Relaxed point defects in SbNaLi2 (Fm-3m)

Each is one defect in a periodic cell, named by the atoms that it adds and removes. Nearby atoms may have rearranged, and its site needn't be the most stable one. Unless it was free, the lattice is the bulk crystal's, which may come from another functional.

One Sb vacancy (Li24Na12Sb11, charge +3), relaxed in r2SCAN+rVV10:
47
Lattice="-6.7815 0 -6.7815 -6.7815 6.7815 0 6.7815 6.7815 -6.7815" pbc="T T T"
Li -1.864 8.676 -11.689
Li -8.603 11.708 -11.717
Li -4.913 11.686 -11.694
Sb -3.345 6.78 -10.218
Sb -6.785 10.208 -10.217
Na -3.505 10.06 -10.052
Na -0.019 6.739 -10.036
Li -1.854 11.69 -8.673
Li -8.446 5.137 -8.5
Li -5.068 5.111 -8.505
Li -1.717 5.067 -8.455
Li -8.471 8.478 -8.494
Li -5.095 8.462 -8.467
Li 1.705 8.483 -8.495
Li 1.665 5.067 -8.429
Li -1.701 8.429 -8.44
Sb -3.452 3.332 -6.789
Na -6.76 3.531 -6.82
Na -10.071 6.799 -6.799
Sb -6.755 6.816 -6.822
Na -3.393 6.777 -6.788
Na 3.284 6.762 -6.77
Na -0.023 10.028 -6.76
Na -6.784 10.167 -6.789
Sb -3.329 10.226 -6.78
Sb -0.029 6.742 -6.75
Li -8.489 5.074 -5.079
Li -5.084 5.129 -5.131
Li -1.689 5.095 -5.105
Li 1.686 5.078 -5.079
Li -1.715 8.446 -5.069
Li 1.661 8.422 -5.072
Li -8.448 8.491 -5.141
Li -5.067 8.49 -5.117
Li -4.931 1.868 -4.899
Na -3.282 3.494 -3.516
Na -6.767 6.82 -3.533
Sb 0.002 3.348 -3.356
Sb -6.784 3.387 -3.399
Sb -10.175 6.777 -3.399
Sb -3.441 6.778 -3.354
Na -0.002 6.777 -3.399
Na -3.392 10.168 -3.399
Li -1.87 1.87 -1.879
Li 1.821 1.851 -1.855
Li -4.921 4.882 -1.884
Sb -3.393 3.386 -0.007

One interstitial Sb atom (Li24Na12Sb13, charge +1, atomic moments summing to 0.9 μB), relaxed in r2SCAN+rVV10:
49
Lattice="-6.7815 0 -6.7815 -6.7815 6.7815 0 6.7815 6.7815 -6.7815" pbc="T T T"
Sb 0.94 6.78 -12.59
Li -1.617 8.208 -12.007
Li -1.66 5.159 -11.895
Li -4.79 11.505 -11.554
Na -3.284 9.762 -10.269
Sb -3.36 6.703 -10.202
Sb -6.772 10.12 -10.16
Na 0.014 6.735 -9.844
Li -2.021 11.512 -8.771
Li -8.403 5.131 -8.453
Li -5.086 5.069 -8.48
Li -5.086 8.429 -8.475
Li -8.455 8.502 -8.508
Li 1.685 8.572 -8.472
Li -5.036 11.699 -8.534
Li -1.73 5.043 -8.448
Li -1.667 8.442 -8.372
Na -6.782 3.266 -6.806
Sb -3.382 3.435 -6.77
Na 3.079 6.738 -6.832
Sb -6.754 6.791 -6.822
Na -3.39 6.778 -6.786
Sb -3.399 10.125 -6.797
Na -6.781 10.169 -6.786
Na 0.002 10.298 -6.761
Na -9.859 6.824 -6.735
Sb -0.025 6.769 -6.745
Li -5.112 5.12 -5.193
Li -8.465 4.99 -5.093
Li -1.695 5.131 -5.093
Li 1.676 5.056 -5.06
Li 1.622 8.431 -5.113
Li -5.05 8.517 -5.121
Li -1.694 8.492 -5.088
Li -1.745 1.862 -5.032
Li -4.761 2.05 -4.794
Na -6.794 6.828 -3.722
Sb -6.783 3.39 -3.391
Sb -0.009 3.441 -3.404
Sb -10.171 6.781 -3.392
Na 0.001 6.778 -3.396
Sb -3.42 6.858 -3.365
Na -3.392 10.167 -3.393
Na -3.496 3.801 -3.292
Li -1.991 2.057 -2.01
Li -5.122 8.4 -1.669
Li -5.163 5.353 -1.559
Sb -7.722 6.781 -0.971
Sb -3.39 3.39 0

One interstitial Sb atom (Li24Na12Sb13, charge +3), loosely relaxed in r2SCAN+rVV10:
49
Lattice="-6.7815 0 -6.7815 -6.7815 6.7815 0 6.7815 6.7815 -6.7815" pbc="T T T"
Sb -3.396 10.09 -13.466
Li -1.701 8.602 -11.808
Sb -5.066 11.993 -11.809
Li -4.39 9.261 -10.87
Sb -3.482 6.841 -10.277
Na -0.163 6.95 -10.155
Sb -6.851 10.151 -10.226
Na -2.846 10.655 -9.738
Li -5.081 1.817 -8.51
Li -5.119 5.139 -8.52
Li -1.831 5.116 -8.534
Li 1.631 5.116 -8.455
Li -8.466 5.201 -8.514
Li -1.847 8.423 -8.481
Li -8.553 8.479 -8.454
Li 1.631 8.495 -8.544
Li -5.095 8.505 -8.373
Li -1.402 12.122 -8.371
Sb -0.166 6.716 -6.975
Na 3.503 6.743 -6.873
Na -0.122 10.073 -6.878
Sb -6.877 0.238 -6.791
Na -0.094 3.437 -6.801
Na -6.712 3.514 -6.79
Sb -3.411 3.451 -6.827
Na -3.471 6.763 -6.775
Sb -6.814 6.859 -6.813
Na -10.128 6.97 -6.844
Sb -3.408 10.242 -6.789
Li 1.52 7.954 -5.582
Li 1.608 5.073 -5.166
Li -1.783 8.44 -5.167
Li -5.079 1.844 -5.107
Li -1.692 1.816 -5.126
Li -1.726 5.137 -5.124
Li 5.031 5.138 -5.129
Li -8.349 5.197 -5.132
Li -5.088 5.183 -5.11
Li -5.109 8.552 -5.142
Na -3.416 3.549 -3.471
Na -6.693 6.93 -3.475
Na 3.303 3.413 -3.45
Sb -6.7 3.493 -3.383
Sb -0.039 3.471 -3.415
Na -0.032 6.799 -3.391
Sb -3.394 6.862 -3.387
Sb -3.252 0.125 -3.305
Li -1.615 1.931 -1.804
Li -5.093 5.199 -1.702

One interstitial Sb atom (Li24Na12Sb13, charge +2, atomic moments summing to 0.4 μB), relaxed in r2SCAN+rVV10:
49
Lattice="-6.7815 0 -6.7815 -6.7815 6.7815 0 6.7815 6.7815 -6.7815" pbc="T T T"
Sb 0.908 6.796 -12.572
Li -1.631 8.186 -11.994
Li -1.655 5.171 -11.906
Li -4.78 11.518 -11.524
Na -3.295 9.749 -10.281
Sb -3.356 6.704 -10.208
Sb -6.765 10.137 -10.169
Na -0.001 6.725 -9.827
Li -2.067 11.512 -8.788
Li -8.4 5.136 -8.45
Li -5.086 5.079 -8.487
Li -5.067 8.408 -8.476
Li -8.463 8.516 -8.517
Li 1.695 8.555 -8.474
Li -5.047 11.705 -8.526
Li -1.738 5.031 -8.435
Li -1.687 8.436 -8.38
Na -6.787 3.306 -6.798
Sb -3.389 3.433 -6.765
Na 3.087 6.711 -6.838
Sb -6.744 6.806 -6.837
Na -3.391 6.78 -6.785
Sb -3.392 10.127 -6.801
Na -6.782 10.17 -6.784
Na 0.007 10.256 -6.767
Sb -0.035 6.755 -6.73
Na -9.866 6.85 -6.731
Li -5.094 5.126 -5.185
Li -8.475 5.009 -5.09
Li 1.684 5.045 -5.051
Li -1.714 5.154 -5.092
Li 1.62 8.425 -5.116
Li -5.042 8.53 -5.133
Li -1.695 8.482 -5.079
Li -1.735 1.856 -5.038
Li -4.718 2.049 -4.778
Na -6.778 6.838 -3.738
Sb -3.391 0 -3.391
Sb -6.782 3.39 -3.391
Sb -0.016 3.425 -3.397
Na 0.001 6.779 -3.394
Sb -3.424 6.857 -3.358
Na -3.392 10.169 -3.391
Na -3.485 3.811 -3.286
Li -1.998 2.042 -2.039
Li -5.128 8.387 -1.658
Li -5.147 5.373 -1.574
Sb -7.686 6.76 -0.995
Sb -3.39 3.39 -0.001

Sb in place of one Na atom (Li24Na11Sb13, charge -4), loosely relaxed in r2SCAN+rVV10:
48
Lattice="-6.7815 0 -6.7815 -6.7815 6.7815 0 6.7815 6.7815 -6.7815" pbc="T T T"
Sb -3.418 10.133 -13.251
Li -5.091 8.46 -11.827
Li -1.768 8.491 -11.824
Li -5.065 11.804 -11.792
Na -3.337 3.483 -10.239
Sb -3.392 6.787 -10.174
Na 0.091 6.87 -10.186
Sb -0.278 10.118 -10.151
Sb -6.786 10.17 -10.17
Na -3.448 10.081 -10.11
Sb -3.448 13.26 -10.103
Li 1.91 8.668 -8.674
Li -5.012 5.08 -8.532
Li -1.696 5.107 -8.519
Li -8.504 8.538 -8.549
Li -1.736 8.453 -8.481
Li -5.097 11.793 -8.467
Li -1.775 11.806 -8.51
Li -5.148 8.448 -8.43
Sb -3.372 3.433 -7.103
Na 3.4 6.837 -6.865
Na 0.091 10.182 -6.882
Na -6.784 3.406 -6.786
Na -10.184 6.773 -6.797
Sb -6.814 6.817 -6.785
Sb -0.001 6.782 -6.782
Sb -3.392 10.172 -6.782
Na -0.092 3.383 -6.683
Na -3.41 6.725 -6.7
Li 1.739 5.115 -5.083
Li -5.011 8.542 -5.056
Li -1.689 8.549 -5.099
Li -1.638 11.901 -5.135
Li -8.577 4.985 -4.97
Li -4.888 1.9 -4.917
Li -1.889 1.871 -4.915
Li -4.876 4.839 -4.884
Li -1.913 4.887 -4.893
Sb -3.34 7.078 -3.46
Sb -3.377 3.36 -3.388
Sb 0.279 3.456 -3.418
Na -0.095 6.693 -3.384
Na -6.769 6.768 -3.398
Li -1.883 1.911 -1.887
Li -4.876 4.875 -1.891
Li -1.9 4.872 -1.88
Li 1.784 1.802 -1.816
Sb -6.755 6.753 -0.007

Sb in place of one Na atom (Li24Na11Sb13, charge -3, atomic moments summing to 0.5 μB), loosely relaxed in r2SCAN+rVV10:
48
Lattice="-6.7815 0 -6.7815 -6.7815 6.7815 0 6.7815 6.7815 -6.7815" pbc="T T T"
Sb -3.386 10.121 -13.356
Li -5.089 8.451 -11.85
Li -1.74 8.475 -11.847
Li -5.063 11.807 -11.823
Na -3.346 3.476 -10.22
Sb -3.392 6.784 -10.172
Na 0.081 6.826 -10.179
Sb -0.211 10.123 -10.191
Sb -6.786 10.172 -10.173
Na -3.437 10.085 -10.127
Sb -3.426 13.242 -10.116
Li 1.898 8.63 -8.684
Li -5.021 1.788 -8.552
Li -5.041 5.095 -8.506
Li -1.698 5.114 -8.497
Li -8.506 8.535 -8.519
Li -1.715 8.455 -8.486
Li -5.091 11.789 -8.464
Li -1.746 11.802 -8.508
Li -5.144 8.46 -8.437
Sb -3.403 3.448 -6.998
Na 3.402 6.798 -6.852
Na 0.087 10.177 -6.877
Na -6.783 3.402 -6.786
Na -10.184 6.773 -6.797
Sb -6.81 6.812 -6.782
Sb -0.006 6.779 -6.779
Sb -3.391 10.169 -6.78
Sb 0.024 13.534 -6.782
Na -0.09 3.387 -6.691
Na -3.406 6.764 -6.713
Li 1.714 5.109 -5.076
Li -5.04 8.543 -5.055
Li -1.695 8.553 -5.1
Li -1.643 11.887 -5.127
Li -8.55 4.997 -5.015
Li -4.914 1.806 -4.922
Li -1.878 1.831 -4.919
Li -1.893 4.935 -4.89
Li -4.943 4.961 -4.909
Sb -3.357 7.091 -3.452
Sb -3.375 3.377 -3.405
Sb 0.208 3.446 -3.373
Na -0.089 6.74 -3.385
Na -6.771 6.769 -3.392
Li -1.824 1.803 -1.868
Li -4.887 4.913 -1.89
Li -1.875 4.967 -1.873

Sb in place of one Li atom (Li23Na12Sb13, charge -2), loosely relaxed in r2SCAN+rVV10:
48
Lattice="-6.7815 0 -6.7815 -6.7815 6.7815 0 6.7815 6.7815 -6.7815" pbc="T T T"
Li -5.383 11.719 -12.147
Li -1.883 8.775 -11.906
Li -5.084 8.557 -11.828
Na -0.405 6.985 -10.364
Sb -3.484 6.849 -10.206
Sb -6.824 10.169 -10.239
Na -3.474 10.561 -10.195
Sb -0.159 10.271 -10.091
Li 1.689 5.511 -8.797
Li 1.77 8.322 -8.751
Li -1.683 5.178 -8.566
Li -8.48 8.567 -8.541
Li -5.124 8.556 -8.53
Li -1.845 8.571 -8.545
Li -8.372 4.94 -8.375
Li -5.23 5.035 -8.41
Li -1.631 11.566 -8.221
Na -10.207 6.75 -7.146
Sb -3.297 3.604 -6.973
Na -3.42 6.815 -6.869
Na 0.067 9.906 -6.914
Sb -0.152 13.542 -6.9
Na -0.021 3.453 -6.839
Sb -0.008 6.799 -6.843
Sb -6.84 6.867 -6.818
Sb -3.466 10.096 -6.727
Na 3.352 6.86 -6.596
Na -5.914 2.616 -5.93
Li -5.14 5.214 -5.179
Li -1.695 11.783 -5.212
Li -1.719 5.1 -5.147
Li 1.626 5.112 -5.124
Li -8.55 5.273 -5.056
Li -8.674 8.296 -5.052
Li -5.129 8.5 -5.124
Li -1.753 8.477 -5.108
Sb -4.548 0.372 -4.563
Na -3.499 3.252 -3.534
Sb -0.015 3.483 -3.473
Sb -3.415 6.792 -3.461
Na 3.348 3.481 -3.441
Na -6.618 6.798 -3.357
Na -0.047 6.783 -3.399
Sb -2.568 0.038 -2.54
Li 1.649 1.836 -1.782
Li -5.164 4.995 -1.736
Li -1.459 2.085 -1.427
Sb -3.49 3.468 -0.031

Sb in place of one Li atom (Li23Na12Sb13, charge +1, atomic moments summing to 0.4 μB), loosely relaxed in r2SCAN+rVV10:
48
Lattice="-6.7815 0 -6.7815 -6.7815 6.7815 0 6.7815 6.7815 -6.7815" pbc="T T T"
Li -5.086 8.458 -11.857
Li -1.756 8.49 -11.87
Li -5.092 11.931 -11.813
Sb -3.403 6.795 -10.183
Sb -6.781 10.184 -10.191
Na -3.452 10.172 -10.203
Na -0.279 6.552 -9.945
Li -5.078 5.111 -8.517
Li 1.703 8.433 -8.496
Li -8.452 8.495 -8.519
Li -5.1 8.473 -8.491
Li -1.744 5.028 -8.439
Li -1.744 8.507 -8.438
Li -5.061 11.849 -8.443
Li -1.779 11.708 -8.33
Na -6.76 3.446 -6.854
Sb -3.35 3.427 -6.841
Sb -6.784 6.789 -6.807
Na -3.403 6.794 -6.797
Sb -0.007 6.79 -6.789
Na 3.366 6.807 -6.77
Na -10.127 6.87 -6.825
Sb -3.412 10.149 -6.756
Na -6.759 10.163 -6.785
Na 0.065 10.127 -6.713
Li -8.482 5.119 -5.152
Li -5.083 5.142 -5.121
Li -1.677 5.105 -5.116
Li 1.681 5.1 -5.087
Li -8.417 8.495 -5.083
Li -5.085 8.476 -5.093
Li -1.713 8.471 -5.086
Li -1.737 11.835 -5.119
Sb -5.342 1.419 -4.844
Na -3.343 3.428 -3.442
Sb -0.002 3.428 -3.405
Na 3.379 3.398 -3.414
Sb -6.889 3.535 -3.368
Na -6.769 6.814 -3.429
Sb -3.397 6.783 -3.406
Na -0.02 6.78 -3.407
Sb -9.936 6.707 -3.249
Li 1.689 1.731 -1.772
Li -1.69 1.772 -1.725
Li -5.011 5.114 -1.703
Li -1.706 5.118 -1.712
Sb -6.926 6.792 -0.178
Sb -3.409 3.427 -0.009

Sb in place of one Li atom (Li23Na12Sb13, charge -1, atomic moments summing to 0.4 μB), relaxed in r2SCAN+rVV10:
48
Lattice="-6.7815 0 -6.7815 -6.7815 6.7815 0 6.7815 6.7815 -6.7815" pbc="T T T"
Li -5.42 11.698 -12.113
Li -1.87 8.689 -11.895
Li -5.105 8.534 -11.836
Na -0.432 6.883 -10.29
Sb -3.489 6.848 -10.202
Sb -6.824 10.179 -10.238
Na -3.471 10.442 -10.18
Sb -0.125 10.245 -10.093
Li 1.685 5.443 -8.729
Li 1.72 8.342 -8.66
Li -8.47 8.574 -8.554
Li -1.705 5.15 -8.536
Li -5.137 8.537 -8.522
Li -1.841 8.542 -8.518
Li -8.369 4.974 -8.404
Li -5.216 5.04 -8.415
Li -1.646 11.609 -8.224
Na -10.177 6.8 -7.144
Sb -3.294 3.581 -6.948
Na -3.416 6.815 -6.866
Sb -0.011 6.809 -6.851
Na 0.022 9.932 -6.884
Sb -0.15 13.532 -6.907
Sb -10.251 3.482 -6.784
Na -0.018 3.45 -6.836
Sb -6.833 6.859 -6.811
Sb -3.468 10.119 -6.761
Na 3.352 6.824 -6.594
Na -6.022 2.724 -6.062
Li -1.705 5.112 -5.153
Li -5.1 5.229 -5.181
Li -1.72 11.776 -5.202
Li 1.622 5.113 -5.117
Li -8.441 5.177 -5.142
Li -8.624 8.356 -5.077
Li -5.118 8.512 -5.132
Li -1.76 8.478 -5.109
Sb -4.61 0.432 -4.565
Na -3.461 3.325 -3.523
Sb -0.005 3.482 -3.467
Sb -3.408 6.793 -3.459
Na 3.349 3.486 -3.442
Na -6.62 6.823 -3.373
Na -0.044 6.788 -3.404
Sb -2.639 0.086 -2.613
Li 1.682 1.837 -1.809
Li -5.147 5.021 -1.728
Li -1.417 2.096 -1.444

Na in place of one Sb atom (Li24Na13Sb11, charge -1, atomic moments summing to 0.2 μB), relaxed in r2SCAN+rVV10:
48
Lattice="-6.7815 0 -6.7815 -6.7815 6.7815 0 6.7815 6.7815 -6.7815" pbc="T T T"
Li -5.082 8.479 -11.865
Li -1.7 8.571 -11.796
Li -5.083 11.739 -11.772
Na -0.011 6.791 -10.158
Sb -3.404 6.781 -10.148
Sb -6.779 10.121 -10.116
Na -3.429 10.117 -10.103
Li -5.067 1.802 -8.531
Li -5.086 5.075 -8.472
Li -1.68 5.093 -8.465
Li 1.695 5.092 -8.455
Li -8.464 8.461 -8.466
Li -1.675 8.503 -8.457
Li 1.695 8.528 -8.495
Li -1.701 11.745 -8.489
Li -5.141 8.427 -8.428
Na -6.79 3.394 -6.801
Sb -3.328 3.427 -6.788
Sb -6.805 6.726 -6.771
Na -10.177 6.769 -6.793
Na -3.387 6.776 -6.785
Sb 0.025 6.834 -6.794
Na 3.398 6.797 -6.771
Sb -3.45 10.134 -6.777
Na -6.778 10.166 -6.787
Na 0.009 10.169 -6.762
Li -5.08 1.819 -5.075
Li -8.476 5.035 -5.068
Li -5.105 5.06 -5.107
Li -1.637 5.131 -5.139
Li 1.686 5.097 -5.102
Li -8.475 8.473 -5.109
Li -5.098 8.467 -5.102
Li -1.692 8.483 -5.094
Li -1.713 11.762 -5.034
Na -3.354 3.447 -3.459
Sb 0 3.44 -3.45
Sb -3.391 0.001 -3.391
Sb -6.782 3.391 -3.39
Na -6.767 6.773 -3.408
Sb -3.377 6.78 -3.417
Na 0.004 6.775 -3.396
Na -3.386 10.166 -3.394
Li -1.696 1.825 -1.791
Li -5.08 4.992 -1.769
Li -1.698 5.085 -1.7
Sb -3.391 3.391 0
Na -6.778 6.779 -0.003

Li in place of one Sb atom (Li25Na12Sb11, charge -2, atomic moments summing to 0.5 μB), relaxed in r2SCAN+rVV10:
48
Lattice="-6.7815 0 -6.7815 -6.7815 6.7815 0 6.7815 6.7815 -6.7815" pbc="T T T"
Li -5.073 8.495 -11.875
Li -1.646 8.503 -11.889
Li -5.116 11.829 -11.837
Na 0.013 6.794 -10.224
Sb -3.412 6.786 -10.132
Sb -6.775 10.116 -10.096
Na -3.387 10.151 -10.148
Li -5.1 1.738 -8.463
Li -5.098 5.054 -8.457
Li -1.668 5.099 -8.474
Li 1.708 5.096 -8.468
Li -1.653 8.523 -8.456
Li 1.681 8.528 -8.483
Li -5.135 8.446 -8.428
Li -8.47 8.45 -8.445
Li -1.661 11.826 -8.423
Na -6.812 3.345 -6.815
Sb -3.315 3.427 -6.788
Na -10.247 6.744 -6.761
Sb -6.805 6.717 -6.771
Na -3.388 6.779 -6.783
Sb 0.027 6.844 -6.795
Na 3.467 6.818 -6.803
Sb -3.463 10.134 -6.779
Na -6.778 10.17 -6.785
Na 0.03 10.219 -6.751
Li -5.12 1.736 -5.142
Li -8.461 5.034 -5.082
Li -5.126 5.039 -5.109
Li -1.643 5.114 -5.138
Li 1.693 5.11 -5.121
Li -8.487 8.466 -5.098
Li -5.111 8.462 -5.092
Li -1.68 8.507 -5.109
Li -1.68 11.824 -5.102
Sb -0.002 3.446 -3.471
Sb -3.391 -0.001 -3.391
Sb -6.781 3.391 -3.391
Na -3.392 3.411 -3.417
Sb -3.367 6.775 -3.434
Na 0.003 6.779 -3.394
Na -3.388 10.169 -3.393
Na -6.793 6.767 -3.342
Li -1.664 1.733 -1.727
Li -5.132 5.059 -1.677
Li -1.707 5.067 -1.69
Sb -3.391 3.39 0
Li -6.781 6.781 -0.001

Li in place of one Sb atom (Li25Na12Sb11, charge -1, atomic moments summing to 0.3 μB), relaxed in r2SCAN+rVV10:
48
Lattice="-6.7815 0 -6.7815 -6.7815 6.7815 0 6.7815 6.7815 -6.7815" pbc="T T T"
Li -5.067 8.473 -11.867
Li -1.676 8.518 -11.84
Li -5.088 11.774 -11.799
Na 0.003 6.793 -10.21
Sb -3.408 6.785 -10.135
Sb -6.781 10.127 -10.121
Na -3.393 10.137 -10.129
Li -5.09 5.08 -8.471
Li -1.682 5.1 -8.475
Li 1.71 5.095 -8.465
Li -8.479 8.452 -8.457
Li -1.665 8.492 -8.465
Li 1.698 8.509 -8.49
Li -1.672 11.797 -8.466
Li -5.125 8.442 -8.437
Na -6.803 3.372 -6.801
Sb -3.361 3.425 -6.791
Sb -6.804 6.741 -6.771
Na -10.244 6.759 -6.771
Na -3.389 6.779 -6.783
Sb 0.025 6.821 -6.795
Na 3.465 6.803 -6.796
Sb -3.417 10.136 -6.775
Na -6.779 10.171 -6.784
Na 0.023 10.191 -6.763
Li -5.108 1.765 -5.1
Li -8.478 5.054 -5.075
Li -5.114 5.069 -5.099
Li -1.653 5.118 -5.128
Li 1.701 5.109 -5.109
Li -8.489 8.467 -5.101
Li -5.097 8.462 -5.091
Li -1.689 8.481 -5.095
Li -1.688 11.816 -5.065
Sb -3.391 -0.001 -3.391
Sb -6.781 3.39 -3.391
Na -3.386 3.424 -3.435
Sb 0.003 3.435 -3.444
Na -6.782 6.768 -3.357
Sb -3.371 6.776 -3.431
Na 0.003 6.779 -3.393
Na -3.389 10.17 -3.392
Li -1.69 1.788 -1.766
Li 1.689 1.746 -1.718
Li -5.103 5.043 -1.726
Li -1.713 5.089 -1.698
Sb -3.391 3.39 0
Li -6.78 6.781 -0.001

One Sb vacancy (Li46Na23Sb22, charge +2, atomic moments summing to 0.2 μB), relaxed in r2SCAN+rVV10:
91
Lattice="-6.7815 10.1722 -3.3907 -10.1722 -6.7815 3.3907 6.7815 3.3907 10.1722" pbc="T T T"
Li -8.588 8.341 -1.58
Li -4.963 8.335 -1.575
Na -13.5 3.39 -0.004
Sb -10.169 3.381 -0.012
Na -6.794 3.367 -0.006
Sb -3.364 3.355 -0.006
Na -10.213 6.713 0.037
Sb -6.773 6.782 -0.036
Na -3.34 6.711 0.054
Li -11.876 -1.687 1.682
Li -8.467 -1.679 1.675
Li -5.096 -1.703 1.692
Li -11.86 1.678 1.693
Li -8.483 1.688 1.688
Li -5.104 1.69 1.687
Li -11.863 5.062 1.706
Li -8.48 5.064 1.691
Li -5.088 5.062 1.71
Li -1.702 5.06 1.734
Li -5.097 8.434 1.691
Li -8.482 8.453 1.705
Li -1.812 1.817 1.814
Na -3.453 10.11 3.329
Sb -6.808 -3.42 3.385
Na -10.171 -3.318 3.381
Sb -10.186 0.007 3.398
Na -6.798 0.004 3.377
Sb -3.357 -0.015 3.351
Sb 0.007 3.349 3.372
Sb -13.597 3.381 3.36
Na -10.172 3.375 3.37
Sb -6.78 3.387 3.383
Sb -10.171 6.776 3.371
Na -6.787 6.769 3.388
Sb -3.405 6.767 3.397
Na -0.006 6.768 3.382
Na 0.001 -0.01 3.468
Na -3.459 3.401 3.46
Li -1.818 11.733 4.947
Li -8.478 -1.681 5.085
Li -5.065 -1.686 5.071
Li -11.873 1.676 5.082
Li -8.482 1.684 5.068
Li -5.086 1.664 5.078
Li -1.692 1.695 5.105
Li 1.712 1.709 5.081
Li -11.875 5.08 5.06
Li -8.475 5.066 5.06
Li -5.102 5.089 5.097
Li -1.706 5.076 5.088
Li 1.701 5.081 5.073
Li -5.087 8.465 5.075
Li -1.71 8.451 5.07
Li -8.359 -4.969 5.211
Na -6.735 3.333 6.721
Na -10.169 6.78 6.693
Na -6.709 -3.324 6.784
Sb -6.774 -0.006 6.764
Na -3.374 -0.002 6.781
Sb 0.007 -0.007 6.786
Sb -10.184 3.414 6.786
Sb -3.398 3.371 6.782
Na -0.003 3.387 6.781
Sb 3.427 3.386 6.794
Sb -6.812 6.785 6.809
Na -3.386 6.758 6.785
Sb 0.005 6.754 6.761
Na -0.009 10.084 6.778
Sb -3.362 10.191 6.775
Li -8.364 4.955 8.345
Li -8.496 1.689 8.437
Li 1.705 1.704 8.443
Li -5.078 -1.673 8.47
Li -1.681 -1.688 8.453
Li -5.082 1.692 8.461
Li -1.688 1.702 8.47
Li -5.08 5.069 8.47
Li -1.692 5.074 8.469
Li 1.681 5.082 8.464
Li -1.705 8.439 8.478
Li 1.695 8.449 8.478
Li -5.074 8.472 8.463
Na -6.841 0.046 10.112
Na 0.055 0.052 10.106
Sb -3.399 -0.019 10.197
Sb -6.816 3.404 10.163
Na -3.379 3.4 10.167
Sb -0.003 3.383 10.167
Na 3.329 3.382 10.165
Li -5.208 -1.572 11.734
Li -1.577 -1.566 11.737

Sb in place of one Na atom (Li46Na22Sb24, charge +2), relaxed in r2SCAN+rVV10:
92
Lattice="-6.7815 10.1722 -3.3907 -10.1722 -6.7815 3.3907 6.7815 3.3907 10.1722" pbc="T T T"
Li -8.474 8.467 -1.696
Li -5.126 8.463 -1.722
Na -13.553 3.362 -0.031
Sb -10.172 3.392 -0.003
Na -6.787 3.385 0.003
Sb -3.378 3.379 0.009
Na -3.394 6.75 -0.008
Na -10.139 6.782 -0.018
Sb -6.783 6.779 0.011
Li -11.862 -1.689 1.694
Li -8.493 -1.658 1.682
Li -5.06 -1.669 1.697
Li -11.831 1.691 1.66
Li -8.477 1.702 1.686
Li -5.087 1.707 1.69
Li -1.695 1.668 1.672
Li -11.845 5.07 1.676
Li -8.468 5.066 1.673
Li -5.086 5.077 1.694
Li -1.695 5.113 1.669
Li -8.474 8.486 1.684
Li -5.101 8.465 1.714
Na -10.194 -3.385 3.364
Sb -6.8 -3.387 3.431
Sb -10.179 0.019 3.384
Na -6.779 0.043 3.365
Sb -3.385 0.013 3.396
Na -0.023 -0.034 3.39
Sb -13.57 3.421 3.35
Na -10.147 3.378 3.386
Sb -6.797 3.394 3.405
Na -3.425 3.39 3.388
Sb 0.051 3.39 3.387
Sb -10.197 6.781 3.393
Na -6.755 6.77 3.394
Sb -3.372 6.773 3.383
Na -0.032 6.809 3.409
Na -3.379 10.138 3.428
Li -8.518 -5.138 5.031
Li -8.525 -1.635 5.047
Li -5.053 -1.676 5.077
Li -11.85 1.693 5.105
Li -8.501 1.703 5.071
Li -5.065 1.702 5.074
Li -1.691 1.668 5.116
Li 1.669 1.654 5.127
Li -11.854 5.076 5.088
Li -8.478 5.067 5.11
Li -5.082 5.09 5.091
Li -1.702 5.108 5.122
Li 1.67 5.123 5.146
Li -5.08 8.461 5.1
Li -1.697 8.473 5.108
Li -1.683 11.831 5.104
Sb -6.846 -3.382 6.757
Sb -6.787 -0.036 6.821
Na -3.364 0.013 6.793
Sb 0.005 -0.021 6.79
Sb -10.177 3.383 6.787
Na -6.78 3.425 6.788
Sb -3.382 3.384 6.775
Na -0.026 3.386 6.821
Sb 3.394 3.388 6.762
Na -10.158 6.771 6.797
Sb -6.787 6.789 6.785
Na -3.389 6.778 6.785
Sb -0.004 6.777 6.797
Sb -3.385 10.167 6.794
Na -0.009 10.163 6.799
Sb -0.022 13.547 6.764
Li -5.069 -1.693 8.502
Li -1.691 -1.686 8.498
Li -8.515 1.701 8.517
Li -5.043 1.702 8.507
Li -1.696 1.696 8.488
Li 1.677 1.67 8.487
Li -8.483 5.078 8.478
Li -5.076 5.085 8.472
Li -1.703 5.09 8.485
Li 1.671 5.094 8.5
Li -5.054 8.463 8.465
Li -1.69 8.469 8.482
Li 1.688 8.474 8.489
Na -0.003 -0.009 10.143
Na -6.775 0.026 10.216
Sb -3.369 0.004 10.186
Sb -6.782 3.387 10.172
Na -3.377 3.398 10.166
Sb -0.003 3.392 10.176
Na 3.399 3.394 10.203
Li -5.063 -1.676 11.869
Li -1.723 -1.726 11.865
